Relaxed crystal structures

La3PI2 (P3m1), relaxed in r2SCAN+rVV10:
{"group": "P3m1", "cell": {"a": 4.232, "c": 14.128}, "sites": [["I", "1a", 0, 0, 0.121], ["La", "1b", "1/3", "2/3", 0.2753], ["P", "1c", "2/3", "1/3", 0.3897], ["La", "1a", 0, 0, 0.5116], ["La", "1b", "1/3", "2/3", 0.7284], ["I", "1c", "2/3", "1/3", 0.8804]]}

LaSnI (P-3m1), relaxed in r2SCAN+rVV10:
{"group": "P-3m1", "cell": {"a": 4.772, "c": 11.286}, "sites": [["La", "2c", 0, 0, 0.1878], ["Sn", "2d", "1/3", "2/3", 0.0225], ["I", "2d", "1/3", "2/3", 0.6425]]}

La2BNI2 (Cm), relaxed in r2SCAN+rVV10:
{"group": "Cm", "cell": {"a": 7.786, "b": 4.15, "c": 10.747, "beta": 93.06}, "sites": [["La", "2a", 0.643, 0, 0.14], ["La", "2a", 0.3447, 0, 0.8609], ["N", "2a", 0.9055, 0, 0.028], ["B", "2a", 0.059, 0, 0.9763], ["I", "2a", 0.3296, 0, 0.3392], ["I", "2a", 0.668, 0, 0.6582]]}

LaThBr (P-3m1), relaxed in r2SCAN+rVV10:
{"group": "P-3m1", "cell": {"a": 3.798, "c": 15.88}, "sites": [["Th", "2d", "1/3", "2/3", 0.0869], ["La", "2c", 0, 0, 0.27], ["Br", "2d", "2/3", "1/3", 0.401]]}

LaSnI (P4/nmm), relaxed in r2SCAN+rVV10:
{"group": "P4/nmm", "origin": 2, "cell": {"a": 4.418, "c": 9.895}, "sites": [["Sn", "2a", 0.75, 0.25, 0], ["La", "2c", 0.25, 0.25, 0.2498], ["I", "2c", 0.25, 0.25, 0.6239]]}

LaGeI (P4/nmm), relaxed in r2SCAN+rVV10:
{"group": "P4/nmm", "origin": 2, "cell": {"a": 4.185, "c": 10.554}, "sites": [["Ge", "2a", 0.75, 0.25, 0], ["La", "2c", 0.25, 0.25, 0.2162], ["I", "2c", 0.25, 0.25, 0.6357]]}

LaGeBr (P-3m1), relaxed in r2SCAN+rVV10:
{"group": "P-3m1", "cell": {"a": 4.342, "c": 10.741}, "sites": [["La", "2c", 0, 0, 0.1911], ["Ge", "2d", "1/3", "2/3", 0.0132], ["Br", "2d", "1/3", "2/3", 0.6387]]}
